Relaxed point defects in Al4TiO8 (C2/m)

Each is one defect in a periodic cell, named by the atoms that it adds and removes. Nearby atoms may have rearranged, and its site needn't be the most stable one. Unless it was free, the lattice is the bulk crystal's, which may come from another functional.

Fe in place of one Al atom (Al31FeO64Ti8, atomic moments summing to 4.8 μB), loosely relaxed in r2SCAN:
104
Lattice="5.1459 -5.8694 -7.6846 -5.1459 -5.8694 7.6846 -6.5777 -5.8694 -7.6827" pbc="T T T"
Al -0.289 -10.261 -12.533
O -2.109 -10.272 -11.853
O -0.063 -8.797 -11.189
Al -1.898 -11.738 -10.503
Al -1.897 -8.799 -10.505
O -3.724 -11.739 -10.096
O -3.722 -8.801 -10.098
Al -4.65 -13.209 -9.896
Al -4.651 -10.269 -9.896
Al 1.212 -8.806 -9.926
O -1.546 -10.27 -9.421
O -1.534 -7.336 -9.427
O -5.436 -16.14 -8.32
O -5.433 -13.209 -8.319
O -5.434 -10.268 -8.319
O 0.454 -8.812 -8.337
O -5.435 -7.337 -8.32
Ti -0.705 -10.271 -7.686
Ti -0.678 -7.346 -7.699
Ti 5.139 -5.87 -7.683
O -1.838 -5.87 -7.147
O -1.851 -11.739 -7.043
O -1.847 -8.803 -7.044
O -5.783 -14.663 -5.936
O -5.757 -11.739 -5.938
O 0.122 -10.271 -5.943
O -5.783 -8.815 -5.936
O 0.118 -7.331 -5.942
O -5.75 -5.87 -5.937
Al -2.635 -11.739 -5.466
Al -2.623 -8.833 -5.466
Al 3.217 -7.338 -5.459
Fe -2.673 -5.869 -5.495
Al 3.217 -4.401 -5.459
O -3.574 -13.194 -5.266
O -3.574 -10.283 -5.266
O 2.292 -8.806 -5.254
O -3.628 -7.431 -5.252
O 2.293 -5.869 -5.251
O -3.629 -4.309 -5.252
Al -5.405 -13.204 -4.851
Al -5.405 -10.275 -4.851
Al 0.467 -8.804 -4.852
Al -5.434 -7.348 -4.849
Al 0.472 -5.87 -4.847
O -7.252 -13.202 -4.167
O -1.378 -11.739 -4.181
O -7.252 -10.276 -4.167
O -1.374 -8.805 -4.18
O -7.255 -7.336 -4.168
O -1.334 -5.87 -4.134
O -5.194 -11.739 -3.51
O 0.668 -10.273 -3.503
O -5.209 -8.811 -3.504
O 0.677 -7.346 -3.501
O -5.203 -5.869 -3.511
O 0.677 -4.393 -3.501
Al -7.041 -11.738 -2.824
Al -1.175 -10.271 -2.831
Al -7.042 -8.808 -2.82
Al -1.17 -7.337 -2.821
Al -1.17 -4.4 -2.821
O -3.006 -13.208 -2.445
O -8.869 -11.739 -2.412
O -3.006 -10.268 -2.445
O -8.868 -8.808 -2.413
O -3.005 -7.334 -2.445
O -3.005 -4.404 -2.445
Al -9.801 -13.205 -2.215
Al -3.929 -11.738 -2.237
Al -9.802 -10.273 -2.215
Al -3.934 -8.801 -2.241
Al -3.936 -5.869 -2.239
O -0.836 -11.738 -1.741
O -6.679 -10.271 -1.743
O -0.838 -8.806 -1.74
O -6.692 -7.337 -1.737
O -0.83 -5.869 -1.73
O -0.837 -2.932 -1.74
O -4.692 -8.796 -0.652
O -4.706 -5.869 -0.652
O -4.677 -11.739 -0.646
Ti -5.827 -10.264 -0.014
Ti -0.011 -8.8 0.003
Ti -5.849 -7.338 -0.002
Ti -0.006 -5.87 0.006
Ti -0.011 -2.934 0.003
O -1.156 -10.275 0.643
O -6.993 -8.806 0.64
O -1.162 -7.333 0.64
O -1.16 -4.405 0.64
O -1.158 -1.463 0.644
O -5.028 -10.278 1.743
O -5.025 -7.338 1.742
Al -7.769 -8.776 2.218
Al -1.924 -7.335 2.227
Al -1.924 -4.403 2.227
O -2.854 -8.803 2.43
O -2.854 -5.869 2.433
Al -4.68 -8.806 2.833
Al -4.68 -5.87 2.831
O -6.52 -8.803 3.505
O -4.478 -7.335 4.181
Al -6.321 -7.335 4.854

Mn in place of one Al atom (Al31MnO64Ti8, charge +4, atomic moments summing to 3.7 μB), loosely relaxed in r2SCAN:
104
Lattice="5.1459 -5.8694 -7.6846 -5.1459 -5.8694 7.6846 -6.5777 -5.8694 -7.6827" pbc="T T T"
Al -0.233 -10.242 -12.524
O -2.093 -10.278 -11.874
O -0.056 -8.814 -11.176
Mn -1.881 -11.74 -10.517
Al -1.907 -8.803 -10.53
O -3.73 -11.74 -10.114
O -3.715 -8.803 -10.121
Al -4.653 -13.222 -9.901
Al -4.653 -10.258 -9.902
Al 1.221 -8.807 -9.898
O -1.565 -10.298 -9.442
O -1.558 -7.339 -9.44
O -5.434 -16.147 -8.32
O -5.445 -13.186 -8.325
O -5.445 -10.292 -8.325
O 0.414 -8.812 -8.332
O -5.434 -7.332 -8.32
Ti -6.555 -14.671 -7.678
Ti -6.555 -8.808 -7.678
Ti -0.744 -7.343 -7.749
Ti -0.667 -10.278 -7.609
O -1.839 -11.74 -7.032
O -1.848 -8.801 -7.045
O -1.841 -5.87 -7.038
O -5.742 -14.672 -5.931
O -5.721 -11.739 -5.935
O 0.127 -10.276 -5.926
O -5.742 -8.807 -5.931
O 0.131 -7.337 -5.938
O -5.73 -5.87 -5.931
Al -2.631 -11.739 -5.453
Al -2.656 -8.806 -5.48
Al 3.199 -7.336 -5.48
Al -2.638 -5.87 -5.468
Al 3.2 -4.403 -5.48
O -3.588 -13.196 -5.271
O -3.588 -10.282 -5.272
O 2.285 -8.802 -5.263
O -3.582 -7.329 -5.265
O 2.276 -5.87 -5.259
O -3.582 -4.411 -5.265
Al -5.379 -13.248 -4.791
Al -5.378 -10.232 -4.79
Al 0.474 -8.811 -4.816
Al -5.378 -7.367 -4.84
Al 0.468 -5.87 -4.815
O -7.231 -13.195 -4.198
O -1.377 -11.739 -4.174
O -7.231 -10.285 -4.198
O -1.385 -8.797 -4.197
O -7.239 -7.332 -4.189
O -1.372 -5.87 -4.2
O -5.196 -11.739 -3.503
O 0.66 -10.266 -3.495
O -5.202 -8.795 -3.491
O 0.662 -7.336 -3.499
O -5.199 -5.871 -3.495
O 0.662 -4.404 -3.498
Al -7.054 -11.74 -2.86
Al -1.198 -7.364 -2.869
Al -1.198 -4.376 -2.868
Al -1.194 -10.262 -2.844
Al -7.054 -8.808 -2.846
O -3.007 -13.21 -2.437
O -8.863 -11.74 -2.432
O -3.007 -10.269 -2.437
O -8.861 -8.807 -2.436
O -3.006 -7.336 -2.443
O -3.006 -4.404 -2.442
Al -9.789 -13.205 -2.22
Al -3.927 -11.739 -2.222
Al -9.79 -10.275 -2.22
Al -3.925 -8.802 -2.214
Al -3.916 -5.87 -2.198
O -0.852 -11.739 -1.755
O -6.704 -10.272 -1.756
O -6.711 -7.312 -1.758
O -0.875 -5.87 -1.788
O -0.836 -8.802 -1.732
O -0.836 -2.937 -1.732
O -4.727 -11.739 -0.644
O -4.732 -8.797 -0.647
O -4.714 -5.871 -0.633
Ti -0.043 -11.74 -0.089
Ti -5.891 -10.265 -0.066
Ti -0.095 -5.87 -0.141
Ti -5.813 -7.331 0.077
O -6.994 -8.809 0.64
O -1.122 -10.286 0.652
O -1.124 -7.309 0.657
O -1.124 -4.431 0.657
O -1.122 -1.454 0.652
O -5.015 -10.272 1.746
O -5.019 -7.333 1.759
Al -7.802 -8.803 2.205
Al -1.941 -7.333 2.22
Al -1.941 -4.407 2.219
O -2.861 -8.807 2.422
O -2.865 -5.87 2.438
Al -4.672 -8.798 2.87
Al -4.671 -5.87 2.88
O -6.531 -8.813 3.487
O -4.486 -7.343 4.189
Al -6.34 -7.346 4.84

Mn in place of one Al atom (Al31MnO64Ti8, charge +2, atomic moments summing to 2 μB), loosely relaxed in r2SCAN:
104
Lattice="5.1459 -5.8694 -7.6846 -5.1459 -5.8694 7.6846 -6.5777 -5.8694 -7.6827" pbc="T T T"
Al -0.241 -10.257 -12.558
O -2.102 -10.26 -11.878
O -0.059 -8.817 -11.195
Mn -1.88 -11.739 -10.529
Al -1.899 -8.787 -10.542
O -3.738 -11.74 -10.115
O -3.714 -8.803 -10.109
Al -4.658 -13.223 -9.906
Al -4.659 -10.257 -9.906
Al 1.205 -8.809 -9.919
O -1.569 -10.307 -9.446
O -1.547 -7.344 -9.43
O -5.438 -16.143 -8.323
O -5.441 -13.208 -8.33
O -5.441 -10.271 -8.33
O 0.413 -8.828 -8.343
O -5.439 -7.337 -8.324
Ti -0.72 -7.334 -7.691
Ti -0.664 -10.277 -7.608
O -1.839 -11.739 -7.026
O -1.85 -8.824 -7.045
O -1.862 -5.87 -7.05
O 0.117 -7.344 -5.95
O -5.752 -14.669 -5.947
O -5.752 -11.739 -5.948
O 0.139 -10.277 -5.929
O -5.751 -8.81 -5.947
O -5.744 -5.87 -5.933
Al -2.644 -11.74 -5.456
Al -2.641 -8.809 -5.465
Al 3.198 -7.336 -5.481
Al -2.639 -5.87 -5.466
Al 3.198 -4.403 -5.481
O -3.576 -13.207 -5.257
O -3.576 -10.273 -5.257
O 2.287 -8.806 -5.254
O -3.569 -7.338 -5.263
O 2.28 -5.87 -5.26
O -3.569 -4.402 -5.264
Al -5.399 -13.202 -4.857
Al -5.399 -10.278 -4.857
Al -5.387 -7.353 -4.872
Al 0.458 -5.87 -4.859
Al 0.469 -8.792 -4.828
O -7.245 -13.21 -4.182
O -1.376 -11.739 -4.178
O -7.245 -10.269 -4.182
O -1.378 -8.809 -4.184
O -7.249 -7.349 -4.193
O -1.377 -5.87 -4.189
O -5.201 -11.739 -3.51
O 0.67 -10.273 -3.496
O -5.204 -8.793 -3.511
O 0.665 -7.34 -3.507
O -5.192 -5.87 -3.5
O 0.665 -4.4 -3.507
Al -7.045 -8.823 -2.858
Al -7.04 -11.739 -2.838
Al -1.189 -10.27 -2.836
Al -1.184 -7.335 -2.842
Al -1.184 -4.404 -2.843
O -3.012 -13.21 -2.43
O -8.86 -11.74 -2.42
O -3.012 -10.269 -2.43
O -8.859 -8.807 -2.425
O -3.006 -7.337 -2.439
O -3.005 -4.403 -2.439
Al -9.789 -13.204 -2.213
Al -3.939 -11.74 -2.23
Al -9.789 -10.275 -2.212
Al -3.94 -8.801 -2.234
Al -3.917 -5.87 -2.2
O -6.714 -7.303 -1.763
O -0.841 -11.739 -1.741
O -6.692 -10.266 -1.746
O -0.839 -8.803 -1.747
O -0.839 -5.87 -1.749
O -0.839 -2.936 -1.747
O -4.732 -8.782 -0.657
O -4.721 -11.74 -0.646
O -4.705 -5.87 -0.632
Ti -0.005 -11.739 -0.013
Ti -5.865 -10.276 -0.007
Ti -0.014 -8.803 -0.01
Ti -0.009 -5.87 -0.007
Ti -0.014 -2.938 -0.01
Ti -5.81 -7.333 0.075
O -1.148 -10.274 0.638
O -6.996 -8.786 0.639
O -1.151 -7.338 0.638
O -1.151 -4.403 0.638
O -1.147 -1.466 0.638
O -5.029 -10.265 1.734
O -5.008 -7.332 1.755
Al -7.787 -8.8 2.219
Al -1.93 -7.336 2.221
Al -1.93 -4.403 2.221
O -2.859 -8.803 2.43
O -2.856 -5.87 2.436
Al -4.677 -8.817 2.855
Al -4.665 -5.869 2.884
O -6.524 -8.8 3.5
O -4.477 -7.336 4.188
Al -6.335 -7.338 4.848

Mn in place of one Al atom (Al31MnO64Ti8, atomic moments summing to 3.9 μB), loosely relaxed in r2SCAN:
104
Lattice="5.1459 -5.8694 -7.6846 -5.1459 -5.8694 7.6846 -6.5777 -5.8694 -7.6827" pbc="T T T"
Al -0.272 -10.242 -12.562
O -2.09 -10.128 -11.939
O -0.038 -8.785 -11.208
Al -1.903 -8.769 -10.558
Mn -1.884 -11.741 -10.478
O -3.745 -11.739 -10.062
O -3.731 -8.793 -10.124
Al -4.66 -13.227 -9.906
Al -4.662 -10.253 -9.905
Al 1.202 -8.8 -9.911
O -1.554 -10.181 -9.41
O -1.543 -7.332 -9.434
O -5.431 -16.148 -8.327
O -5.435 -13.203 -8.332
O -5.435 -10.267 -8.329
O 0.439 -8.802 -8.324
O -5.432 -7.332 -8.323
Ti -0.714 -10.264 -7.669
Ti -0.715 -7.333 -7.69
O -1.868 -11.737 -7.054
O -1.863 -8.795 -7.033
O -1.865 -5.877 -7.038
O -5.711 -14.647 -5.977
O -5.733 -11.734 -5.955
O -5.731 -8.818 -5.958
O 0.109 -10.272 -5.94
O 0.125 -7.335 -5.946
O -5.767 -5.87 -5.924
Al -2.631 -11.737 -5.465
Al -2.644 -8.797 -5.456
Al 3.217 -7.344 -5.467
Al -2.642 -5.87 -5.46
Al 3.209 -4.38 -5.483
O -3.556 -13.204 -5.259
O -3.559 -10.272 -5.26
O 2.284 -8.81 -5.264
O -3.579 -7.332 -5.248
O 2.311 -5.865 -5.238
O -3.58 -4.409 -5.247
Al -5.384 -13.195 -4.867
Al -5.386 -10.277 -4.861
Al 0.459 -8.802 -4.858
Al -5.411 -7.358 -4.865
Al 0.467 -5.872 -4.856
O -7.241 -13.181 -4.191
O -1.382 -11.737 -4.175
O -7.242 -10.287 -4.184
O -1.382 -8.797 -4.177
O -7.238 -7.428 -4.202
O -1.384 -5.871 -4.176
O -5.186 -11.739 -3.518
O 0.661 -10.274 -3.51
O -5.186 -8.82 -3.514
O 0.67 -7.333 -3.51
O -5.204 -5.866 -3.487
O 0.668 -4.406 -3.507
Al -7.038 -11.744 -2.837
Al -1.18 -10.27 -2.83
Al -7.045 -8.853 -2.848
Al -1.181 -7.335 -2.832
Al -1.18 -4.402 -2.83
O -3.005 -13.207 -2.426
O -8.872 -11.742 -2.433
O -3.005 -10.273 -2.427
O -8.877 -8.82 -2.437
O -3.013 -7.341 -2.424
O -3.012 -4.399 -2.425
Al -9.807 -13.201 -2.222
Al -3.936 -11.74 -2.229
Al -9.807 -10.281 -2.225
Al -3.943 -8.811 -2.217
Al -3.924 -5.869 -2.207
O -0.833 -11.739 -1.739
O -6.685 -10.298 -1.742
O -0.828 -8.801 -1.749
O -6.687 -7.486 -1.68
O -0.841 -5.869 -1.742
O -0.831 -2.936 -1.742
O -4.737 -5.87 -0.652
O -4.704 -11.747 -0.644
O -4.687 -8.827 -0.62
Ti -0.006 -11.737 -0.001
Ti -5.855 -10.278 0.001
Ti 0.001 -8.804 -0.006
Ti -5.868 -7.355 0.006
Ti 0.002 -5.868 -0.004
Ti -0.004 -2.934 -0.002
O -1.154 -10.265 0.624
O -1.147 -7.335 0.638
O -1.15 -4.402 0.641
O -1.153 -1.469 0.638
O -7.005 -8.833 0.664
O -5.022 -10.283 1.744
O -5.044 -7.34 1.752
Al -7.79 -8.813 2.235
Al -1.929 -7.331 2.216
Al -1.927 -4.404 2.22
O -2.873 -8.789 2.41
O -2.862 -5.867 2.42
Al -4.691 -8.807 2.825
Al -4.688 -5.875 2.833
O -6.53 -8.813 3.514
O -4.486 -7.335 4.18
Al -6.326 -7.337 4.856

Mn in place of one Al atom (Al31MnO64Ti8, charge -2, atomic moments summing to 3.8 μB), loosely relaxed in r2SCAN:
104
Lattice="5.1459 -5.8694 -7.6846 -5.1459 -5.8694 7.6846 -6.5777 -5.8694 -7.6827" pbc="T T T"
Al -0.287 -10.252 -12.547
O -2.115 -10.271 -11.847
O -0.078 -8.783 -11.177
Al -1.894 -11.738 -10.505
Al -1.894 -8.798 -10.504
O -3.718 -11.739 -10.095
O -3.715 -8.796 -10.097
Al -4.641 -13.212 -9.88
Al -4.641 -10.266 -9.88
Al 1.214 -8.81 -9.936
O -1.549 -10.272 -9.421
O -1.53 -7.342 -9.436
O -5.427 -16.138 -8.327
O -5.409 -13.213 -8.315
O -5.409 -10.264 -8.315
O 0.468 -8.822 -8.349
O -5.426 -7.338 -8.327
Ti -0.683 -10.264 -7.692
Ti -0.688 -7.321 -7.693
Ti 5.127 -5.869 -7.679
O -1.803 -5.869 -7.239
O -1.838 -11.739 -7.043
O -1.836 -8.815 -7.037
O -5.824 -14.647 -5.922
O -5.759 -11.739 -5.918
O 0.146 -10.273 -5.944
O -5.823 -8.831 -5.922
O 0.133 -7.331 -5.938
O -5.77 -5.869 -5.927
Al -2.629 -11.739 -5.478
Al -2.634 -8.831 -5.466
Al 3.213 -7.336 -5.458
Mn -2.691 -5.869 -5.525
Al 3.213 -4.402 -5.458
O -3.576 -13.182 -5.268
O -3.575 -10.295 -5.268
O 2.295 -8.808 -5.236
O -3.681 -7.506 -5.229
O 2.29 -5.87 -5.226
O -3.681 -4.233 -5.229
Al -5.409 -13.203 -4.852
Al -5.408 -10.276 -4.852
Al -5.433 -7.356 -4.862
Al 0.47 -8.801 -4.849
Al 0.462 -5.87 -4.83
O -7.259 -13.194 -4.161
O -1.37 -11.739 -4.196
O -7.259 -10.283 -4.161
O -1.363 -8.816 -4.192
O -7.26 -7.338 -4.163
O -1.275 -5.869 -4.084
O -5.196 -11.739 -3.502
O 0.673 -10.277 -3.501
O -5.224 -8.825 -3.492
O 0.7 -7.365 -3.492
O -5.216 -5.869 -3.504
O 0.699 -4.374 -3.491
Al -7.041 -11.738 -2.819
Al -1.17 -10.266 -2.833
Al -7.039 -8.809 -2.82
Al -1.161 -7.319 -2.828
Al -1.161 -4.418 -2.828
O -3.005 -13.212 -2.468
O -3.005 -10.265 -2.468
O -3.001 -7.334 -2.453
O -3.001 -4.404 -2.452
O -8.868 -11.739 -2.41
O -8.861 -8.812 -2.412
Al -3.932 -8.798 -2.252
Al -3.929 -5.869 -2.26
Al -9.801 -13.205 -2.205
Al -3.917 -11.738 -2.244
Al -9.801 -10.273 -2.205
O -0.855 -11.738 -1.757
O -6.676 -10.266 -1.752
O -0.851 -8.799 -1.755
O -0.852 -2.938 -1.756
O -6.695 -7.336 -1.736
O -0.831 -5.869 -1.712
O -4.636 -11.739 -0.653
O -4.677 -8.786 -0.665
O -4.689 -5.87 -0.669
Ti -5.834 -10.287 -0.009
Ti -0.027 -8.8 0.003
Ti -5.829 -7.345 -0.008
Ti -0.009 -5.869 0.011
Ti -0.027 -2.938 0.003
O -1.201 -10.275 0.645
O -6.982 -8.794 0.648
O -1.201 -7.326 0.642
O -1.2 -4.411 0.642
O -1.201 -1.463 0.645
O -5.013 -10.278 1.747
O -5.001 -7.336 1.741
Al -7.78 -8.777 2.219
Al -1.923 -7.334 2.227
Al -1.923 -4.404 2.227
O -2.851 -8.8 2.448
O -2.852 -5.869 2.454
Al -4.676 -8.808 2.835
Al -4.674 -5.87 2.833
O -6.51 -8.792 3.492
O -4.473 -7.331 4.183
Al -6.316 -7.341 4.851

Mn in place of one Al atom (Al31MnO64Ti8, charge -1, atomic moments summing to 4.8 μB), relaxed in r2SCAN:
104
Lattice="5.1459 -5.8694 -7.6846 -5.1459 -5.8694 7.6846 -6.5777 -5.8694 -7.6827" pbc="T T T"
Al -0.251 -10.268 -12.541
O -2.072 -10.117 -11.92
O -0.024 -8.775 -11.204
Al -1.904 -8.762 -10.547
Mn -1.909 -11.741 -10.448
O -3.748 -8.795 -10.117
O -3.878 -11.74 -10.029
Al -4.705 -13.23 -9.897
Al -4.704 -10.249 -9.898
Al 1.208 -8.794 -9.899
O -1.524 -10.086 -9.357
O -1.542 -7.316 -9.434
O -5.442 -16.149 -8.323
O -5.461 -13.222 -8.309
O -5.46 -10.256 -8.31
O 0.486 -8.77 -8.298
O -5.443 -7.329 -8.323
Ti -0.712 -10.259 -7.71
Ti -0.705 -7.333 -7.688
Ti 5.124 -5.869 -7.682
O -1.862 -11.74 -7.066
O -1.844 -8.778 -7.023
O -1.853 -5.871 -7.04
O -5.715 -14.658 -5.967
O -5.733 -11.739 -5.954
O -5.714 -8.82 -5.967
O 0.114 -10.269 -5.934
O 0.131 -7.325 -5.939
O -5.782 -5.87 -5.947
Al -2.618 -11.739 -5.481
Al -2.635 -8.805 -5.464
Al 3.224 -7.353 -5.45
Al -2.645 -5.87 -5.469
Al 3.223 -4.387 -5.451
O -3.554 -13.199 -5.274
O -3.553 -10.28 -5.274
O 2.277 -8.812 -5.257
O -3.568 -7.344 -5.289
O -3.569 -4.396 -5.289
O 2.319 -5.87 -5.215
Al -5.379 -13.203 -4.863
Al -5.378 -10.277 -4.863
Al 0.451 -8.808 -4.868
Al -5.396 -7.343 -4.857
Al 0.466 -5.872 -4.85
O -7.24 -13.179 -4.185
O -1.383 -11.74 -4.179
O -7.24 -10.3 -4.184
O -1.389 -8.807 -4.175
O -7.217 -7.493 -4.234
O -1.395 -5.87 -4.174
O -5.074 -5.87 -3.592
O -5.182 -11.74 -3.523
O 0.654 -10.278 -3.502
O -5.169 -8.836 -3.519
O 0.639 -7.353 -3.514
O 0.639 -4.387 -3.513
Al -7.05 -8.849 -2.862
Al -7.038 -11.74 -2.835
Al -1.18 -10.272 -2.832
Al -1.185 -7.343 -2.833
Al -1.185 -4.395 -2.832
O -3.003 -13.201 -2.435
O -8.877 -11.739 -2.427
O -3.002 -10.278 -2.435
O -8.893 -8.814 -2.432
O -3 -7.352 -2.42
O -3 -4.388 -2.421
Al -3.913 -5.87 -2.256
Al -9.816 -13.199 -2.22
Al -3.936 -11.739 -2.23
Al -9.815 -10.28 -2.22
Al -3.937 -8.816 -2.215
O -0.844 -11.739 -1.742
O -6.688 -10.295 -1.749
O -0.833 -8.808 -1.742
O -6.668 -7.526 -1.672
O -0.835 -5.87 -1.744
O -0.834 -2.931 -1.741
O -4.726 -5.87 -0.696
O -4.696 -11.74 -0.647
O -4.66 -8.842 -0.613
Ti -5.848 -10.265 -0.003
Ti -0.012 -8.811 0.011
Ti -5.859 -7.339 -0.023
Ti -0.009 -5.87 0.002
Ti -0.012 -2.932 0.011
O -1.171 -10.269 0.64
O -1.169 -1.47 0.64
O -6.99 -8.833 0.661
O -1.162 -7.335 0.651
O -1.163 -4.404 0.651
O -5.015 -10.287 1.746
O -5.032 -7.342 1.751
Al -7.782 -8.805 2.221
Al -1.934 -7.336 2.23
Al -1.934 -4.404 2.231
O -2.869 -8.797 2.428
O -2.86 -5.87 2.435
Al -4.695 -8.804 2.818
Al -4.694 -5.871 2.817
O -6.535 -8.803 3.51
O -4.492 -7.331 4.183
Al -6.327 -7.335 4.852

Mn in place of one Al atom (Al31MnO64Ti8, charge +1, atomic moments summing to 2.9 μB), loosely relaxed in r2SCAN:
104
Lattice="5.1459 -5.8694 -7.6846 -5.1459 -5.8694 7.6846 -6.5777 -5.8694 -7.6827" pbc="T T T"
Al -0.278 -10.261 -12.53
O -2.097 -10.28 -11.862
O -0.059 -8.798 -11.187
Al -1.897 -11.738 -10.514
Al -1.904 -8.801 -10.512
O -3.725 -11.739 -10.119
O -3.728 -8.813 -10.118
Al -4.662 -13.2 -9.913
Al -4.662 -10.277 -9.913
Al 1.211 -8.797 -9.923
O -1.536 -10.271 -9.427
O -1.552 -7.329 -9.413
O -5.415 -16.135 -8.322
O -5.44 -13.2 -8.335
O -5.441 -10.277 -8.335
O 0.444 -8.795 -8.327
O -5.414 -7.342 -8.322
Ti -6.566 -14.674 -7.676
Ti -0.718 -10.291 -7.687
Ti -6.566 -8.802 -7.676
Ti -0.677 -7.383 -7.707
O -1.852 -8.815 -7.059
O -1.863 -11.738 -7.041
O -1.982 -5.869 -7.043
O -5.744 -14.669 -5.937
O -5.755 -11.739 -5.946
O 0.106 -10.268 -5.944
O -5.744 -8.809 -5.937
O 0.082 -7.322 -5.943
O -5.67 -5.87 -5.941
Al -2.585 -8.87 -5.465
Al 3.225 -7.335 -5.465
Mn -2.726 -5.869 -5.475
Al 3.225 -4.402 -5.465
Al -2.63 -11.739 -5.448
O -3.568 -13.188 -5.253
O -3.568 -10.289 -5.253
O 2.285 -8.796 -5.267
O 2.292 -5.869 -5.27
O -3.563 -4.289 -5.251
O -3.562 -7.45 -5.25
Al -5.4 -13.203 -4.854
Al -5.4 -10.276 -4.854
Al 0.485 -5.87 -4.869
Al 0.464 -8.806 -4.85
Al -5.424 -7.349 -4.846
O -7.25 -13.21 -4.172
O -1.372 -11.739 -4.17
O -7.25 -10.267 -4.172
O -1.369 -8.815 -4.163
O -7.243 -7.328 -4.177
O -1.457 -5.869 -4.194
O -5.203 -11.739 -3.506
O 0.674 -10.269 -3.509
O -5.204 -8.81 -3.502
O 0.645 -7.318 -3.517
O -5.175 -5.869 -3.516
O 0.646 -4.421 -3.517
Al -7.047 -11.738 -2.834
Al -1.17 -10.282 -2.818
Al -7.049 -8.805 -2.828
Al -1.185 -7.369 -2.797
Al -1.185 -4.369 -2.798
O -3.007 -13.198 -2.421
O -8.869 -11.739 -2.428
O -3.007 -10.279 -2.421
O -8.874 -8.795 -2.434
O -3.011 -7.344 -2.428
O -3.011 -4.395 -2.429
Al -9.794 -13.208 -2.223
Al -3.947 -11.739 -2.223
Al -9.794 -10.27 -2.223
Al -3.935 -8.811 -2.238
Al -3.929 -5.869 -2.22
O -0.849 -5.869 -1.769
O -0.812 -11.739 -1.733
O -6.698 -10.278 -1.729
O -0.832 -8.82 -1.73
O -6.682 -7.336 -1.742
O -0.832 -2.919 -1.73
O -4.735 -11.738 -0.634
O -4.702 -8.812 -0.643
O -4.705 -5.869 -0.639
Ti -11.697 -11.739 -0.001
Ti -5.824 -10.224 -0.023
Ti -5.865 -7.317 -0.002
Ti -0.007 -5.87 0.004
O -6.999 -8.793 0.626
O -1.149 -7.341 0.641
O -1.148 -4.398 0.641
O -1.122 -10.284 0.655
O -1.123 -1.455 0.655
O -5.064 -10.286 1.741
O -5.041 -7.341 1.74
Al -7.732 -8.738 2.219
Al -1.929 -7.339 2.222
Al -1.928 -4.399 2.222
O -2.861 -8.812 2.418
O -2.857 -5.869 2.419
Al -4.682 -8.804 2.835
Al -4.677 -5.87 2.834
O -6.515 -8.794 3.521
O -4.472 -7.339 4.175
Al -6.316 -7.326 4.866
